Relaxed structures: Fd-3m Si(110) on R-3m RbLaO2(10-14)

4 cells of Si(110) on 3 of RbLaO2(10-14), with [1-10] along [20-2-1]; the film is strained by +2.8% and +1.4% in the plane and −1.0% along its normal. The learned potential PET-MAD placed the film on the substrate, for up to three pairs of terminations. DFT then relaxed up to 6 Å on each side of the interface, with the rest of the substrate held and the rest of the film rigid, and the same atoms of each slab alone.

The interface (H8La21O42Rb21Si96), relaxed in r2SCAN+rVV10:
188
Lattice="0 7.7844 0 -11.1671 0 0 0 0 56" pbc="T T F"
Rb -11.164 4.903 7.204
Rb -7.441 4.903 7.204
Rb -3.719 4.903 7.204
O -9.307 7.276 7.406
O -5.585 7.276 7.406
O -1.862 7.276 7.406
La -7.446 0.943 7.522
La -3.724 0.943 7.522
La -0.002 0.943 7.522
O -9.306 2.611 7.704
O -5.584 2.611 7.704
O -1.861 2.611 7.704
O -11.164 1.218 9.846
O -7.442 1.218 9.846
O -3.72 1.218 9.846
La -9.309 2.841 10.073
La -5.586 2.841 10.073
La -1.864 2.841 10.073
Rb -9.303 6.656 10.14
Rb -5.58 6.656 10.14
Rb -1.858 6.656 10.14
O -7.444 4.396 10.351
O -3.722 4.396 10.351
O 0 4.396 10.351
O -9.306 2.97 12.564
O -5.583 2.97 12.564
O -1.861 2.97 12.564
Rb -7.445 0.664 12.802
Rb -3.722 0.664 12.802
Rb 0 0.664 12.802
La -7.445 4.557 12.802
La -3.722 4.557 12.802
La 0 4.557 12.802
O -9.306 6.144 13.04
O -5.583 6.144 13.04
O -1.861 6.144 13.04
O -7.445 4.75 15.251
O -3.722 4.75 15.251
O 0 4.75 15.251
Rb -9.306 2.445 15.489
Rb -5.583 2.445 15.489
Rb -1.861 2.445 15.489
La -9.306 6.337 15.489
La -5.583 6.337 15.489
La -1.861 6.337 15.489
O -7.445 0.139 15.727
O -3.722 0.139 15.727
O 0 0.139 15.727
O -9.306 6.53 17.939
O -5.583 6.53 17.939
O -1.861 6.53 17.939
La -7.445 0.332 18.177
La -3.722 0.332 18.177
La 0 0.332 18.177
Rb -7.445 4.224 18.177
Rb -3.722 4.224 18.177
Rb 0 4.224 18.177
O -9.306 1.919 18.415
O -5.583 1.919 18.415
O -1.861 1.919 18.415
O -7.469 0.492 20.612
O -3.715 0.53 20.62
O -0.008 0.503 20.637
Rb -9.287 6.029 20.845
Rb -1.889 5.997 20.829
La -9.303 2.089 20.928
La -5.601 2.058 20.891
La -1.873 2.096 20.854
Rb -5.621 5.983 20.863
O -11.154 3.724 21.189
O -3.737 3.674 21.153
O -7.475 3.686 21.252
O -1.849 2.325 23.247
O -5.58 2.221 23.253
O -9.338 2.326 23.274
La -3.743 3.941 23.499
O -5.653 5.294 23.481
O -1.848 5.355 23.504
La -0.129 3.818 23.561
Rb -0.193 0.107 23.72
La -7.322 3.71 23.662
Rb -3.748 7.771 23.727
Rb -7.461 7.7 24.119
O -9.025 5.08 25.043
Si -5.443 3.133 26.64
Si -9.585 5.015 26.583
Si -11.094 3.164 26.713
Si -5.355 7.04 26.776
Si -10.843 6.989 26.956
Si -9.898 1.256 27.211
Si -4.285 5.047 27.313
Si -4.293 1.228 27.377
Si -8.18 5.073 28.517
Si -8.067 1.226 28.617
Si -6.736 3.187 28.64
Si -6.816 7.009 28.632
Si -2.447 1.251 28.722
Si -1.117 3.185 28.707
Si -2.498 5.079 28.736
Si -1.202 7.04 28.695
Si -9.55 1.208 30.524
Si -9.527 5.099 30.505
Si -5.396 7.043 30.533
Si -4.001 1.2 30.559
Si -10.903 3.164 30.587
Si -5.368 3.15 30.555
Si -4.015 5.102 30.579
Si -10.923 7.037 30.562
Si -8.146 1.206 32.457
Si -2.562 1.206 32.457
Si -6.766 3.152 32.457
Si -1.183 3.152 32.457
Si -8.146 5.098 32.457
Si -2.562 5.098 32.457
Si -6.766 7.044 32.457
Si -1.183 7.044 32.457
Si -9.558 1.206 34.357
Si -3.974 1.206 34.357
Si -10.938 3.152 34.358
Si -5.354 3.152 34.358
Si -9.558 5.098 34.357
Si -3.974 5.098 34.357
Si -10.938 7.044 34.358
Si -5.354 7.044 34.358
Si -8.146 1.206 36.258
Si -2.562 1.206 36.258
Si -6.766 3.152 36.257
Si -1.183 3.152 36.257
Si -8.146 5.098 36.258
Si -2.562 5.098 36.258
Si -6.766 7.044 36.257
Si -1.183 7.044 36.257
Si -9.558 1.206 38.158
Si -3.974 1.206 38.158
Si -10.938 3.152 38.158
Si -5.354 3.152 38.158
Si -9.558 5.098 38.158
Si -3.974 5.098 38.158
Si -10.938 7.044 38.158
Si -5.354 7.044 38.158
Si -8.146 1.206 40.058
Si -2.562 1.206 40.058
Si -6.766 3.152 40.058
Si -1.183 3.152 40.058
Si -8.146 5.098 40.058
Si -2.562 5.098 40.058
Si -6.766 7.044 40.058
Si -1.183 7.044 40.058
Si -9.558 1.206 41.958
Si -3.974 1.206 41.958
Si -10.938 3.152 41.959
Si -5.354 3.152 41.959
Si -9.558 5.098 41.958
Si -3.974 5.098 41.958
Si -10.938 7.044 41.959
Si -5.354 7.044 41.959
Si -8.144 1.21 43.852
Si -2.561 1.21 43.852
Si -6.769 3.156 43.851
Si -1.186 3.156 43.851
Si -8.144 5.103 43.852
Si -2.561 5.103 43.852
Si -6.769 7.049 43.851
Si -1.186 7.049 43.851
Si -9.566 1.214 45.74
Si -3.983 1.214 45.74
Si -10.931 3.16 45.74
Si -5.347 3.16 45.74
Si -9.566 5.106 45.74
Si -3.983 5.106 45.74
Si -10.931 7.052 45.74
Si -5.347 7.052 45.74
Si -8.124 1.217 47.599
Si -2.54 1.217 47.599
Si -6.791 3.165 47.599
Si -1.207 3.165 47.599
Si -8.124 5.109 47.599
Si -2.54 5.109 47.599
Si -6.791 7.057 47.599
Si -1.207 7.057 47.599
H -8.936 1.218 48.855
H -3.353 1.218 48.855
H -5.976 3.166 48.852
H -0.393 3.166 48.852
H -8.936 5.11 48.855
H -3.353 5.11 48.855
H -5.976 7.058 48.852
H -0.393 7.058 48.852

The strained slab of Fd-3m Si(110) alone (H8Si96), relaxed in r2SCAN+rVV10:
104
Lattice="0 7.7844 0 -11.1671 0 0 0 0 35.84" pbc="T T F"
Si -11.081 3.102 6.891
Si -5.497 3.102 6.892
Si -11.111 6.995 6.864
Si -5.527 6.995 6.864
Si -9.992 1.145 7.542
Si -4.409 1.145 7.543
Si -9.992 5.06 7.541
Si -4.409 5.06 7.542
Si -8.141 1.159 8.897
Si -2.557 1.159 8.897
Si -6.81 3.103 8.857
Si -1.226 3.103 8.857
Si -8.141 5.048 8.896
Si -2.557 5.048 8.895
Si -6.812 6.995 8.856
Si -1.228 6.995 8.856
Si -9.646 1.159 10.774
Si -4.062 1.159 10.774
Si -11.023 3.103 10.776
Si -5.44 3.103 10.776
Si -9.645 5.048 10.774
Si -4.061 5.048 10.774
Si -11.02 6.995 10.774
Si -5.437 6.995 10.774
Si -8.224 1.157 12.682
Si -2.64 1.157 12.682
Si -6.844 3.103 12.682
Si -1.261 3.103 12.682
Si -8.224 5.049 12.682
Si -2.64 5.049 12.682
Si -6.844 6.995 12.682
Si -1.261 6.995 12.682
Si -9.636 1.157 14.582
Si -4.053 1.157 14.582
Si -11.016 3.103 14.582
Si -5.432 3.103 14.582
Si -9.636 5.049 14.582
Si -4.053 5.049 14.582
Si -11.016 6.995 14.582
Si -5.432 6.995 14.582
Si -8.224 1.157 16.482
Si -2.64 1.157 16.482
Si -6.844 3.103 16.482
Si -1.261 3.103 16.482
Si -8.224 5.049 16.482
Si -2.64 5.049 16.482
Si -6.844 6.995 16.482
Si -1.261 6.995 16.482
Si -9.636 1.157 18.382
Si -4.053 1.157 18.382
Si -11.016 3.103 18.383
Si -5.432 3.103 18.383
Si -9.636 5.049 18.382
Si -4.053 5.049 18.382
Si -11.016 6.995 18.383
Si -5.432 6.995 18.383
Si -8.224 1.157 20.283
Si -2.64 1.157 20.283
Si -6.844 3.103 20.282
Si -1.261 3.103 20.282
Si -8.224 5.049 20.283
Si -2.64 5.049 20.283
Si -6.844 6.995 20.282
Si -1.261 6.995 20.282
Si -9.636 1.157 22.183
Si -4.053 1.157 22.183
Si -11.016 3.103 22.183
Si -5.432 3.103 22.183
Si -9.636 5.049 22.183
Si -4.053 5.049 22.183
Si -11.016 6.995 22.183
Si -5.432 6.995 22.183
Si -8.223 1.161 24.076
Si -2.639 1.161 24.076
Si -6.847 3.108 24.075
Si -1.264 3.108 24.075
Si -8.223 5.054 24.076
Si -2.639 5.054 24.076
Si -6.847 7 24.075
Si -1.264 7 24.075
Si -9.645 1.165 25.965
Si -4.061 1.165 25.965
Si -11.009 3.111 25.965
Si -5.425 3.111 25.965
Si -9.645 5.057 25.965
Si -4.061 5.057 25.965
Si -11.009 7.003 25.965
Si -5.425 7.003 25.965
Si -8.202 1.168 27.823
Si -2.619 1.168 27.823
Si -6.869 3.116 27.823
Si -1.286 3.116 27.823
Si -8.202 5.06 27.823
Si -2.619 5.06 27.823
Si -6.869 7.008 27.823
Si -1.286 7.008 27.823
H -9.014 1.169 29.079
H -3.431 1.169 29.079
H -6.054 3.117 29.076
H -0.471 3.117 29.076
H -9.014 5.061 29.079
H -3.431 5.061 29.079
H -6.054 7.009 29.076
H -0.471 7.009 29.076
